Relaxed structures from a DFT study of the gas-phase ligand exchange TaI5 + Al(CH3)2Cl → TaClI4 + Al(CH3)2I

They can include metastable forms and fragments. Learned potentials proposed many of the starting structures.

An intermediate (1 Al, 2 C, 1 Cl, 6 H, 5 I and 1 Ta atoms, singlet), relaxed in ωB97X-D3(BJ):
16
pbc="F F F"
Ta -0.062 -1.384 2.262
I 0.417 -2.052 -0.481
I -0.551 -0.39 4.615
I 2.518 -0.78 2.292
I 0.283 -3.871 2.91
I -2.614 -1.67 1.608
Al 0.03 0.527 -0.904
C -1.67 0.711 -1.82
H -1.992 1.765 -1.861
H -2.463 0.138 -1.312
H -1.607 0.344 -2.859
C 1.748 1.301 -1.367
H 1.705 2.403 -1.37
H 2.073 0.98 -2.371
H 2.528 0.998 -0.65
Cl -0.342 0.978 1.309
